Relaxed structures from a DFT study of Si on S's site in free-standing monolayer 1T-HfS2

They can include metastable forms and reference structures, such as a clean host or a free molecule. Learned potentials proposed many of the starting structures, and made any amorphous part.

A slab (Hf36S71Si, charge +2), relaxed in r2SCAN+rVV10:
108
Lattice="21.7999 0 0 -10.8999 18.8793 0 0 0 19" pbc="T T F"
S 20.001 0.926 7.696
S 0.115 4.242 7.696
S 17.936 4.329 7.694
S 1.797 1.06 7.909
S 3.781 4.273 7.919
S 10.907 16.615 7.92
S 16.32 1.059 7.957
S 14.446 4.246 8.049
S -1.84 7.363 7.958
S 1.9 7.385 7.984
S 16.263 7.393 8.049
S 7.271 16.688 7.984
S 5.481 1.07 8.052
S 9.087 1.072 8.124
S 12.694 1.073 8.092
S 7.291 4.223 8.143
S 5.494 7.361 8.134
S -3.665 10.496 8.094
S 0.003 10.503 8.063
S 3.665 10.491 8.116
S -5.469 13.62 8.126
S -1.826 13.637 8.107
S 1.821 13.633 8.104
S 5.464 13.606 8.116
S 9.089 13.588 8.135
S 12.705 13.6 8.145
S -7.27 16.744 8.053
S -3.631 16.78 8.097
S -0.007 16.788 8.106
S 3.623 16.772 8.062
S 10.884 4.225 8.161
S 9.087 7.356 8.204
S 12.677 7.365 8.174
S 7.286 10.478 8.178
S 10.89 10.48 8.205
S 14.501 10.489 8.163
Hf 19.885 3.203 8.637
Hf 1.987 3.256 9.103
Hf 10.89 18.679 9.104
Hf 16.304 3.196 9.327
Hf 0.043 6.324 9.253
Hf 18.101 6.308 9.328
Hf 7.262 18.827 9.253
Hf 3.633 0.001 9.405
Hf 14.526 0.006 9.469
Hf 5.51 3.135 9.535
Hf 3.672 6.353 9.515
Hf -1.825 9.443 9.47
Hf 1.809 9.465 9.492
Hf -3.632 12.589 9.546
Hf -0.007 12.591 9.53
Hf 3.624 12.592 9.547
Hf -9.044 15.686 9.537
Hf -5.439 15.735 9.523
Hf -1.814 15.732 9.548
Hf 1.809 15.736 9.528
Hf 5.424 15.727 9.492
Hf 9.051 15.67 9.516
Hf -3.63 18.869 9.523
Hf -0.001 18.877 9.545
Hf 9.102 3.148 9.588
Hf 12.708 3.147 9.565
Hf 7.28 6.3 9.626
Hf 10.892 6.298 9.641
Hf 14.499 6.313 9.559
Hf -5.454 9.447 9.567
Hf 12.709 9.444 9.642
Hf 5.459 9.457 9.597
Hf -7.258 12.569 9.591
Hf 7.257 12.57 9.597
Hf 10.901 12.572 9.627
Hf 9.086 9.438 9.661
S 18.395 2.191 10.571
S -1.783 5 10.571
S 1.731 5.126 10.731
S 9.142 17.965 10.732
S 3.483 2.148 10.778
S -0.011 8.277 10.837
S -9.202 17.937 10.779
S 5.543 17.897 10.836
S 14.627 2.12 10.884
S 16.426 5.2 10.851
S -3.605 8.298 10.885
S -5.516 17.869 10.919
S 7.232 2.084 10.991
S 10.914 2.087 11.006
S 5.392 5.225 10.975
S 12.749 5.23 11.024
S 3.587 8.366 10.972
S 14.562 8.37 11.025
S -5.434 11.531 11.008
S -1.811 11.493 10.951
S 1.803 11.514 10.964
S 5.429 11.55 11.022
S -7.272 14.722 10.992
S -3.643 14.691 10.977
S 0.006 14.681 10.973
S 3.647 14.708 10.964
S 7.265 14.737 10.973
S 10.887 14.744 10.977
S -1.828 17.836 10.976
S 1.857 17.848 10.95
S 9.073 5.227 11.058
S 7.238 8.39 11.063
S 10.903 8.389 11.087
S 9.07 11.563 11.064
S 12.726 11.555 11.059
Si -1.301 2.848 11.306

A slab (Hf36S71Si, net moment 2 μB), relaxed in r2SCAN+rVV10:
108
Lattice="21.7999 0 0 -10.8999 18.8793 0 0 0 19" pbc="T T F"
S 1.847 1.043 7.952
S 5.467 1.051 8.005
S 9.091 1.054 8.017
S 12.716 1.055 8.016
S 16.347 1.058 8.001
S 19.993 1.07 7.989
S -0.004 4.19 8.003
S 3.651 4.197 8.015
S 7.266 4.197 8.036
S 10.891 4.2 8.031
S 14.511 4.203 8.017
S 18.101 4.239 7.981
S -1.819 7.348 8.003
S 1.821 7.335 8.028
S 5.442 7.334 8.044
S 9.072 7.34 8.041
S 12.7 7.344 8.027
S 16.327 7.358 8.011
S -3.637 10.488 8.008
S 0.006 10.487 8.013
S 3.64 10.483 8.028
S 7.263 10.483 8.037
S 10.889 10.482 8.029
S 14.522 10.484 8.017
S -5.446 13.624 8.002
S -1.81 13.631 8.008
S 1.826 13.633 8.015
S 5.457 13.631 8.023
S 9.081 13.631 8.024
S 12.718 13.612 8.007
S 10.912 16.725 7.968
S -7.251 16.768 7.984
S -3.621 16.779 8.001
S 0.009 16.783 8.011
S 3.639 16.782 8.01
S 7.277 16.781 8.009
Hf -10.862 18.843 9.326
Hf 14.536 0.004 9.442
Hf 18.167 0.011 9.432
Hf 1.832 3.131 9.389
Hf 19.925 3.196 9.368
Hf 18.154 6.307 9.444
Hf -1.822 9.443 9.441
Hf -7.267 12.585 9.447
Hf -3.632 12.584 9.445
Hf 0.003 12.585 9.448
Hf -9.07 15.729 9.429
Hf -5.441 15.722 9.43
Hf -1.809 15.729 9.441
Hf 1.822 15.733 9.448
Hf 5.456 15.737 9.445
Hf -7.248 18.86 9.43
Hf -3.624 18.873 9.442
Hf 10.905 0 9.453
Hf 5.447 3.129 9.467
Hf 9.08 3.145 9.466
Hf 12.712 3.15 9.462
Hf 16.335 3.158 9.451
Hf -0.013 6.301 9.457
Hf 3.624 6.286 9.483
Hf 7.26 6.286 9.481
Hf 10.893 6.293 9.473
Hf 14.522 6.301 9.455
Hf 1.816 9.438 9.455
Hf 5.449 9.435 9.476
Hf 9.08 9.437 9.477
Hf 12.712 9.442 9.463
Hf 16.344 9.442 9.451
Hf 3.637 12.586 9.459
Hf 7.27 12.586 9.467
Hf 10.903 12.585 9.457
Hf 9.09 15.734 9.456
S -9.069 17.82 10.842
S 9.123 17.869 10.848
S 3.621 2.073 10.87
S 7.267 2.081 10.896
S 10.9 2.091 10.897
S 14.532 2.096 10.889
S 18.162 2.102 10.861
S 1.793 5.204 10.88
S 5.44 5.229 10.91
S 9.08 5.237 10.912
S 12.714 5.245 10.901
S -1.838 5.27 10.866
S 16.342 5.251 10.887
S -3.638 8.403 10.884
S -0.007 8.391 10.888
S 3.622 8.387 10.908
S 7.261 8.389 10.915
S 10.899 8.392 10.909
S 14.531 8.394 10.896
S -5.447 11.542 10.885
S -1.814 11.537 10.882
S 1.816 11.537 10.891
S 5.449 11.541 10.904
S 9.086 11.543 10.904
S 12.72 11.541 10.895
S -7.256 14.683 10.873
S -3.628 14.683 10.877
S 0.005 14.684 10.883
S 3.641 14.69 10.887
S 7.274 14.697 10.892
S 10.912 14.692 10.882
S -5.445 17.819 10.871
S -1.813 17.824 10.883
S 1.826 17.83 10.884
S 5.462 17.839 10.876
Si -0.078 2.087 11.048

A slab (Hf36S71Si), relaxed in r2SCAN+rVV10:
108
Lattice="21.7999 0 0 -10.8999 18.8793 0 0 0 19" pbc="T T F"
S 19.857 1.086 7.852
S 18.076 4.272 7.943
S 10.844 16.695 7.9
S 1.947 1.189 7.97
S 16.309 7.374 8.03
S 14.504 10.467 8.047
S 9.038 13.493 8.042
S -5.415 13.625 8.017
S 12.693 13.563 8.008
S -7.216 16.788 7.961
S 5.498 1.096 8.127
S 16.34 1.059 8.105
S 0.07 4.23 8.125
S 14.447 4.224 8.064
S 12.644 7.346 8.105
S -1.78 7.372 8.085
S -3.608 10.5 8.064
S 10.841 10.456 8.136
S -1.758 13.647 8.12
S -3.571 16.809 8.087
S 12.737 1.045 8.171
S 9.11 1.071 8.174
S 7.232 4.203 8.245
S 10.854 4.198 8.18
S 1.847 7.341 8.24
S 9.021 7.331 8.226
S 0.055 10.501 8.173
S 7.227 10.467 8.249
S 5.466 13.64 8.241
S 1.864 13.652 8.208
S 0.058 16.797 8.173
S 3.685 16.794 8.209
S 7.32 16.85 8.211
S 3.562 4.167 8.304
S 5.406 7.318 8.292
S 3.651 10.485 8.263
Hf 0.071 0.052 9.034
Hf 19.945 3.207 9.286
Hf 9.117 15.507 9.3
Hf 16.335 3.201 9.438
Hf -3.649 6.325 9.449
Hf -7.248 12.599 9.431
Hf -5.428 15.733 9.438
Hf -9.058 15.753 9.35
Hf 18.217 0.146 9.541
Hf 14.521 6.308 9.492
Hf -1.816 9.443 9.533
Hf 12.721 9.418 9.528
Hf -5.451 9.456 9.473
Hf 10.958 12.525 9.546
Hf -3.616 12.591 9.501
Hf -7.248 18.864 9.476
Hf 7.271 0.01 9.573
Hf 10.911 0.015 9.618
Hf 14.556 0.04 9.627
Hf 9.054 3.142 9.649
Hf 12.706 3.165 9.582
Hf -0.025 6.283 9.607
Hf 10.877 6.286 9.612
Hf 0.011 12.592 9.609
Hf -1.796 15.744 9.56
Hf 1.846 15.754 9.642
Hf 5.378 3.128 9.662
Hf 3.579 6.224 9.731
Hf 7.236 6.264 9.705
Hf 1.809 9.426 9.673
Hf 5.417 9.392 9.719
Hf 9.068 9.417 9.66
Hf 7.225 12.528 9.687
Hf 3.631 12.598 9.67
Hf 5.494 15.773 9.652
Hf 1.651 3.01 9.754
S -9.127 17.804 10.725
S -7.285 14.698 10.84
S 10.9 14.744 10.845
S 18.15 2.259 10.882
S -1.903 5.221 10.89
S 16.339 5.289 10.903
S -3.664 8.399 10.924
S 14.543 8.411 10.941
S -5.463 11.555 10.905
S 12.758 11.56 10.949
S -3.657 14.688 10.933
S -5.47 17.784 10.926
S 3.601 1.964 11.04
S 14.57 2.163 10.987
S 12.741 5.271 11
S -0.06 8.395 11.041
S 10.934 8.4 11.036
S -1.845 11.546 10.984
S 9.134 11.557 11.044
S 0.001 14.701 11.036
S 7.412 14.738 10.988
S -1.814 17.821 11.018
S 5.563 17.91 11.024
Si -0.275 1.777 11.071
S 7.26 2.055 11.064
S 10.919 2.106 11.05
S 1.701 5.189 11.106
S 5.425 5.201 11.146
S 9.096 5.236 11.095
S 3.598 8.383 11.148
S 7.273 8.386 11.131
S 1.803 11.558 11.088
S 5.454 11.552 11.135
S 3.68 14.723 11.089
S 1.851 17.862 11.062
S 9.463 18.731 11.067

A slab (Hf36S71Si), relaxed in r2SCAN+rVV10:
108
Lattice="21.7999 0 0 -10.8999 18.8793 0 0 0 19" pbc="T T F"
S 19.907 1.004 7.646
S 1.806 1.111 7.843
S 0.049 4.153 7.84
S 18.052 4.225 7.833
S 10.869 16.668 7.837
S 16.265 1.063 7.86
S 3.79 4.285 7.873
S -1.831 7.336 7.945
S 7.237 16.702 7.86
S 5.479 1.08 7.985
S 9.085 1.069 8.033
S 12.685 1.068 8.02
S 7.302 4.221 8.046
S 14.494 4.211 7.996
S 16.333 7.339 8.023
S 1.859 7.352 7.979
S 5.49 7.359 8.044
S -3.65 10.481 8.016
S -0.003 10.486 8.006
S 3.653 10.481 8.027
S -5.466 13.627 8.02
S -1.828 13.631 8.027
S 1.808 13.622 8.014
S 5.452 13.599 8.018
S 9.077 13.595 7.998
S 12.705 13.623 8.027
S -7.279 16.773 7.951
S -3.639 16.782 8.012
S -0.017 16.782 8.017
S 3.602 16.764 7.979
S 10.904 4.216 8.076
S 12.712 7.343 8.077
S 9.103 7.353 8.099
S 7.287 10.482 8.074
S 10.898 10.486 8.077
S 14.514 10.479 8.059
Hf 19.895 3.141 8.991
Hf 10.851 18.807 8.994
Hf 2.048 3.28 9.115
Hf 7.207 18.846 9.144
Hf 3.629 0 9.347
Hf 16.295 3.144 9.336
Hf -0.002 6.29 9.339
Hf 9.054 15.689 9.339
Hf 18.16 6.289 9.415
Hf -1.818 9.428 9.425
Hf 1.81 9.45 9.43
Hf -5.461 15.739 9.431
Hf 1.804 15.726 9.448
Hf 5.426 15.724 9.401
Hf 12.709 15.73 9.421
Hf -3.629 18.869 9.437
Hf 3.613 18.863 9.402
Hf 5.546 3.145 9.468
Hf 9.122 3.147 9.504
Hf 12.715 3.134 9.497
Hf 7.293 6.308 9.529
Hf 10.908 6.295 9.54
Hf 14.53 6.295 9.5
Hf 3.681 6.378 9.466
Hf 9.089 9.446 9.539
Hf 12.714 9.439 9.524
Hf 16.346 9.436 9.47
Hf 5.469 9.473 9.5
Hf -3.639 12.584 9.463
Hf -0.008 12.584 9.461
Hf 3.622 12.59 9.463
Hf 7.255 12.593 9.496
Hf 10.899 12.584 9.502
Hf 14.528 12.586 9.473
Hf -1.823 15.728 9.464
Hf -0.003 18.869 9.467
S 18.315 2.027 10.723
S -1.777 5.044 10.674
S 1.796 5.136 10.749
S -9.239 17.966 10.679
S 9.095 17.996 10.724
S 3.528 2.138 10.752
S -0.009 8.316 10.841
S -5.52 17.861 10.848
S 5.512 17.867 10.758
S 7.249 2.077 10.918
S 10.907 2.076 10.943
S 14.585 2.073 10.853
S 5.429 5.234 10.903
S 12.743 5.224 10.945
S 16.398 5.167 10.857
S -3.619 8.334 10.872
S 3.605 8.388 10.913
S 14.554 8.376 10.942
S -5.454 11.534 10.904
S -1.825 11.505 10.89
S 1.801 11.518 10.89
S 5.433 11.554 10.939
S 9.077 11.57 10.945
S 12.714 11.562 10.943
S -7.31 14.724 10.877
S -3.665 14.692 10.894
S -0.012 14.676 10.895
S 3.639 14.7 10.887
S 7.27 14.741 10.853
S 10.855 14.764 10.861
S -1.841 17.826 10.895
S 1.834 17.827 10.889
S 9.086 5.232 10.97
S 7.255 8.401 10.968
S 10.907 8.396 10.972
Si 20.448 1.317 11.354

A slab (Hf36S71Si, net moment 4 μB), relaxed in r2SCAN+rVV10:
108
Lattice="21.7999 0 0 -10.8999 18.8793 0 0 0 19" pbc="T T F"
S 1.809 1.049 7.932
S 19.986 1.051 7.936
S -0.003 4.191 7.929
S 3.709 4.241 7.921
S 18.087 4.239 7.928
S 10.897 16.691 7.933
S 5.464 1.06 7.986
S 9.088 1.061 8.018
S 12.71 1.061 8.022
S 16.333 1.061 7.99
S 7.283 4.21 8.03
S 10.899 4.208 8.038
S 14.516 4.209 8.034
S -1.838 7.35 7.985
S 1.833 7.351 7.984
S 5.469 7.352 8.029
S 16.328 7.35 8.033
S -3.649 10.489 8.021
S -0.002 10.492 7.995
S 3.646 10.49 8.021
S 7.276 10.485 8.04
S 14.521 10.484 8.04
S -5.46 13.624 8.022
S -1.822 13.634 8.013
S 1.819 13.634 8.013
S 5.456 13.625 8.025
S 9.085 13.615 8.038
S 12.711 13.615 8.038
S -7.272 16.761 7.99
S -3.633 16.78 7.996
S -0.001 16.786 8.014
S 3.63 16.781 7.999
S 7.268 16.762 7.994
S 9.088 7.347 8.06
S 12.709 7.346 8.06
S 10.898 10.484 8.063
Hf 1.919 3.208 9.234
Hf 19.879 3.208 9.242
Hf 10.899 18.759 9.244
Hf 5.485 3.143 9.449
Hf -0.001 6.309 9.387
Hf 3.649 6.326 9.45
Hf -1.817 9.448 9.433
Hf 1.814 9.449 9.432
Hf -0.002 12.589 9.447
Hf -5.443 15.729 9.436
Hf -1.816 15.732 9.447
Hf 1.813 15.732 9.449
Hf 5.44 15.73 9.439
Hf -7.254 18.871 9.391
Hf -3.627 18.875 9.433
Hf 3.626 18.875 9.438
Hf 7.252 18.873 9.395
Hf 10.899 -0.002 9.455
Hf 9.091 3.149 9.474
Hf 12.706 3.149 9.475
Hf 16.312 3.144 9.457
Hf -3.651 6.327 9.455
Hf 7.275 6.298 9.488
Hf 10.899 6.297 9.502
Hf 14.523 6.298 9.491
Hf 5.456 9.447 9.475
Hf 9.086 9.437 9.504
Hf 12.712 9.438 9.505
Hf 16.342 9.447 9.476
Hf -3.633 12.587 9.456
Hf 3.63 12.588 9.456
Hf 7.262 12.577 9.479
Hf 10.899 12.576 9.497
Hf 14.535 12.577 9.479
Hf -9.063 15.702 9.46
Hf 9.061 15.703 9.462
S 3.579 2.11 10.803
S 18.22 2.11 10.811
S -1.799 5.193 10.807
S 1.798 5.191 10.803
S -9.119 17.872 10.812
S 9.119 17.873 10.815
S 7.252 2.088 10.901
S 10.899 2.087 10.907
S 14.544 2.088 10.905
S 5.432 5.234 10.89
S 9.076 5.235 10.927
S 12.72 5.235 10.928
S 16.366 5.235 10.897
S -3.618 8.385 10.903
S 0 8.365 10.856
S 3.616 8.383 10.9
S 7.255 8.389 10.926
S 14.543 8.39 10.928
S -5.44 11.542 10.909
S -1.813 11.53 10.885
S 1.811 11.53 10.883
S 5.439 11.541 10.91
S 9.077 11.544 10.931
S 12.722 11.545 10.932
S -7.263 14.701 10.907
S -3.637 14.691 10.884
S -0.001 14.684 10.892
S 3.635 14.69 10.886
S 7.262 14.7 10.908
S 10.9 14.703 10.9
S -5.472 17.844 10.859
S -1.825 17.83 10.883
S 1.822 17.83 10.887
S 5.471 17.843 10.863
S 10.899 8.39 10.95
Si 0.003 2.101 11.079

A slab (Hf36S71Si, charge +1, net moment 1 μB), relaxed in r2SCAN+rVV10:
108
Lattice="21.7999 0 0 -10.8999 18.8793 0 0 0 19" pbc="T T F"
S 19.906 1.005 7.632
S 1.81 1.115 7.842
S 0.053 4.158 7.842
S 18.048 4.231 7.822
S 10.871 16.662 7.823
S 16.264 1.069 7.855
S 3.79 4.287 7.88
S 7.24 16.698 7.856
S 5.477 1.083 7.982
S 9.083 1.074 8.032
S 12.683 1.073 8.012
S 14.489 4.219 8.003
S -1.831 7.336 7.953
S 1.859 7.349 7.983
S 16.327 7.34 8.033
S -3.654 10.479 8.023
S -0.004 10.482 8.004
S 3.654 10.477 8.033
S -5.469 13.623 8.023
S -1.831 13.627 8.02
S 1.808 13.619 8.008
S 5.453 13.594 8.013
S 9.081 13.586 8.003
S 12.703 13.617 8.033
S -7.279 16.773 7.953
S -3.641 16.783 8.003
S -0.019 16.783 8.007
S 3.602 16.764 7.964
S 7.3 4.224 8.058
S 10.902 4.22 8.081
S 12.71 7.345 8.095
S 5.491 7.358 8.058
S 9.101 7.353 8.113
S 7.288 10.479 8.081
S 10.898 10.482 8.095
S 14.513 10.477 8.07
Hf 19.895 3.149 8.971
Hf 10.857 18.802 8.971
Hf 2.046 3.28 9.119
Hf 7.209 18.847 9.118
Hf 3.632 0.003 9.343
Hf 16.289 3.151 9.326
Hf 0.002 6.291 9.344
Hf 9.056 15.678 9.326
Hf 18.162 6.295 9.416
Hf -1.817 9.431 9.426
Hf 1.808 9.449 9.432
Hf -5.458 15.737 9.426
Hf 1.8 15.724 9.431
Hf 5.421 15.72 9.388
Hf 12.715 15.727 9.416
Hf -3.63 18.868 9.431
Hf 3.608 18.861 9.388
Hf 5.543 3.145 9.475
Hf 9.117 3.148 9.506
Hf 12.709 3.134 9.499
Hf 7.291 6.308 9.543
Hf 14.529 6.3 9.514
Hf 3.678 6.375 9.475
Hf 12.715 9.439 9.54
Hf 16.348 9.439 9.481
Hf 5.467 9.469 9.506
Hf -3.638 12.584 9.462
Hf -0.011 12.584 9.454
Hf 3.618 12.587 9.455
Hf 7.252 12.586 9.5
Hf 10.903 12.58 9.513
Hf 14.531 12.585 9.481
Hf -1.824 15.726 9.453
Hf -0.007 18.867 9.455
Hf 10.907 6.297 9.555
Hf 9.089 9.445 9.555
S 18.32 2.03 10.694
S -1.778 5.037 10.669
S 5.519 17.871 10.738
S -9.244 17.968 10.668
S 9.101 17.998 10.695
S 3.53 2.135 10.752
S 14.591 2.072 10.843
S 1.797 5.137 10.753
S -0.008 8.317 10.84
S 7.273 14.748 10.843
S -5.519 17.861 10.84
S 7.251 2.074 10.918
S 10.908 2.072 10.935
S 5.427 5.232 10.912
S 16.401 5.164 10.851
S -3.612 8.333 10.876
S 3.605 8.39 10.918
S -5.451 11.538 10.912
S -1.822 11.508 10.885
S 1.802 11.522 10.886
S 5.431 11.558 10.935
S -7.306 14.732 10.876
S -3.662 14.695 10.885
S -0.009 14.68 10.883
S 3.639 14.703 10.87
S 10.855 14.769 10.852
S -1.838 17.826 10.886
S 1.836 17.827 10.87
S 9.086 5.228 10.975
S 12.743 5.22 10.953
S 7.253 8.402 10.975
S 10.908 8.396 10.987
S 14.557 8.378 10.952
S 9.075 11.574 10.953
S 12.718 11.565 10.952
Si 20.432 1.308 11.368

A slab (Hf36S71Si, charge +1, net moment 1 μB), relaxed in r2SCAN+rVV10:
108
Lattice="21.7999 0 0 -10.8999 18.8793 0 0 0 19" pbc="T T F"
S 19.862 1.101 7.745
S 1.875 1.134 7.805
S 10.85 16.605 7.839
S 16.258 1.074 7.939
S -7.254 16.748 7.931
S 5.501 1.095 7.994
S -0.011 4.144 8.044
S 18.121 4.205 8.016
S 3.752 4.291 7.969
S 7.258 16.733 8.011
S -3.617 16.77 8.018
S 9.094 1.076 8.064
S 12.687 1.064 8.057
S 7.282 4.235 8.118
S 10.878 4.228 8.119
S 14.476 4.228 8.068
S -1.819 7.313 8.102
S 1.834 7.333 8.127
S 16.346 7.328 8.117
S 12.695 7.354 8.149
S -3.635 10.454 8.109
S 0.002 10.46 8.119
S 14.519 10.459 8.123
S -5.452 13.593 8.052
S -1.812 13.604 8.082
S 1.821 13.605 8.108
S 5.461 13.601 8.134
S 9.069 13.617 8.128
S 12.699 13.579 8.061
S -0.001 16.772 8.064
S 3.616 16.759 8.053
S 5.467 7.362 8.168
S 9.078 7.365 8.183
S 3.648 10.473 8.161
S 7.272 10.498 8.192
S 10.882 10.486 8.169
Hf 10.893 18.838 8.871
Hf 2.015 3.243 9.204
Hf 18.102 0.031 9.259
Hf -7.253 18.854 9.324
Hf 16.324 3.147 9.434
Hf 19.916 3.099 9.352
Hf -9.081 15.74 9.396
Hf -5.448 15.718 9.427
Hf -3.627 18.86 9.442
Hf 5.528 3.13 9.521
Hf 9.113 3.147 9.544
Hf 12.718 3.143 9.526
Hf -0.008 6.264 9.517
Hf 18.151 6.28 9.546
Hf -1.821 9.418 9.548
Hf -3.636 12.57 9.519
Hf -0.007 12.576 9.544
Hf 14.528 12.587 9.515
Hf -1.817 15.719 9.491
Hf 1.809 15.726 9.508
Hf 5.437 15.743 9.5
Hf 9.098 15.737 9.456
Hf -0.009 18.872 9.499
Hf 3.604 18.877 9.468
Hf 7.281 6.302 9.617
Hf 10.899 6.298 9.601
Hf 14.52 6.29 9.559
Hf 3.663 6.354 9.593
Hf 1.805 9.439 9.565
Hf 9.088 9.45 9.638
Hf 12.715 9.44 9.595
Hf 16.342 9.432 9.557
Hf 5.466 9.467 9.62
Hf 3.627 12.591 9.571
Hf 7.266 12.609 9.625
Hf 10.907 12.59 9.576
S -9.192 17.945 10.632
S 9.206 18.112 10.745
S 18.12 2.026 10.822
S 3.534 2.079 10.784
S -5.51 17.845 10.833
S 5.496 17.881 10.846
S 7.248 2.056 10.948
S 14.538 2.078 10.916
S -1.802 5.104 10.896
S 1.816 5.098 10.876
S 16.352 5.189 10.948
S -7.292 14.738 10.878
S -3.664 14.699 10.912
S 10.915 14.78 10.914
S -1.843 17.825 10.916
S 1.818 17.834 10.93
S 10.895 2.075 10.965
S 5.437 5.202 10.992
S 9.085 5.218 11.026
S 12.725 5.22 11
S -0.009 8.329 10.979
S -3.631 8.352 10.986
S 3.613 8.378 11.036
S 10.911 8.391 11.049
S 14.541 8.38 11.008
S -5.454 11.545 10.966
S -1.829 11.522 10.971
S 1.801 11.53 10.998
S 5.438 11.56 11.046
S 9.099 11.575 11.046
S 12.731 11.57 11.001
S -0.014 14.689 10.951
S 3.634 14.714 10.965
S 7.297 14.774 10.959
S 7.262 8.391 11.062
Si -0.711 1.233 11.255

A slab (Hf36S71Si, charge +1, net moment 1 μB), relaxed in r2SCAN+rVV10:
108
Lattice="21.7999 0 0 -10.8999 18.8793 0 0 0 19" pbc="T T F"
S 20.005 0.925 7.714
S 0.118 4.238 7.713
S 17.942 4.325 7.685
S 1.795 1.061 7.938
S 3.776 4.268 7.918
S 10.908 16.623 7.919
S 16.328 1.054 7.957
S 14.45 4.243 8.036
S -1.833 7.359 7.954
S 1.897 7.382 7.981
S 16.267 7.391 8.035
S 0.005 10.499 8.045
S 7.272 16.693 7.983
S 3.627 16.772 8.047
S 5.475 1.066 8.059
S 9.085 1.069 8.118
S 12.696 1.07 8.081
S 7.29 4.219 8.134
S 10.884 4.22 8.14
S 5.494 7.358 8.123
S -3.662 10.496 8.08
S 3.664 10.491 8.103
S 14.504 10.49 8.14
S -5.467 13.624 8.118
S -1.826 13.637 8.093
S 1.822 13.632 8.09
S 5.464 13.608 8.104
S 9.092 13.589 8.125
S 12.708 13.603 8.135
S -7.269 16.752 8.059
S -3.635 16.783 8.087
S -0.006 16.788 8.094
S 9.086 7.353 8.184
S 12.681 7.363 8.157
S 7.285 10.478 8.152
S 10.892 10.481 8.185
Hf 19.883 3.204 8.651
Hf 1.99 3.261 9.129
Hf 10.888 18.672 9.13
Hf 16.301 3.194 9.323
Hf 0.045 6.326 9.264
Hf 18.101 6.311 9.321
Hf 7.261 18.824 9.268
Hf 3.63 0.002 9.427
Hf 14.526 0.006 9.461
Hf 5.511 3.137 9.535
Hf 14.499 6.313 9.545
Hf 3.674 6.357 9.512
Hf -1.826 9.443 9.459
Hf 1.812 9.465 9.485
Hf -3.632 12.59 9.535
Hf -0.005 12.59 9.514
Hf 3.626 12.59 9.535
Hf -9.044 15.684 9.537
Hf -5.441 15.735 9.523
Hf -1.814 15.731 9.535
Hf 1.81 15.735 9.515
Hf 5.426 15.723 9.488
Hf 9.048 15.666 9.514
Hf -3.63 18.871 9.524
Hf -0.002 18.877 9.535
Hf 9.101 3.149 9.579
Hf 12.706 3.148 9.552
Hf 7.28 6.301 9.612
Hf 10.892 6.299 9.622
Hf -5.457 9.448 9.551
Hf 9.086 9.438 9.639
Hf 12.707 9.444 9.622
Hf 5.461 9.457 9.582
Hf -7.259 12.57 9.58
Hf 7.258 12.568 9.583
Hf 10.9 12.571 9.614
S 18.391 2.193 10.582
S -1.787 5.004 10.579
S 1.737 5.139 10.744
S 9.135 17.952 10.747
S 3.493 2.151 10.797
S 16.419 5.205 10.841
S -0.012 8.283 10.836
S -9.199 17.926 10.798
S 5.537 17.895 10.839
S 14.626 2.12 10.884
S -3.606 8.3 10.882
S -1.81 11.495 10.938
S 1.856 17.846 10.94
S -5.509 17.865 10.927
S 7.236 2.087 10.998
S 10.915 2.086 10.996
S 5.401 5.232 10.972
S 9.075 5.23 11.044
S 12.748 5.231 11.009
S 3.591 8.372 10.975
S 7.242 8.392 11.048
S 14.561 8.371 11.01
S -5.432 11.53 10.996
S 1.803 11.517 10.954
S 5.428 11.55 11.008
S 9.07 11.558 11.049
S 12.726 11.552 11.044
S -7.272 14.716 10.999
S -3.639 14.688 10.97
S 0.006 14.68 10.966
S 3.643 14.705 10.956
S 7.262 14.73 10.977
S 10.886 14.733 10.974
S -1.823 17.833 10.97
S 10.903 8.389 11.076
Si -1.303 2.852 11.315
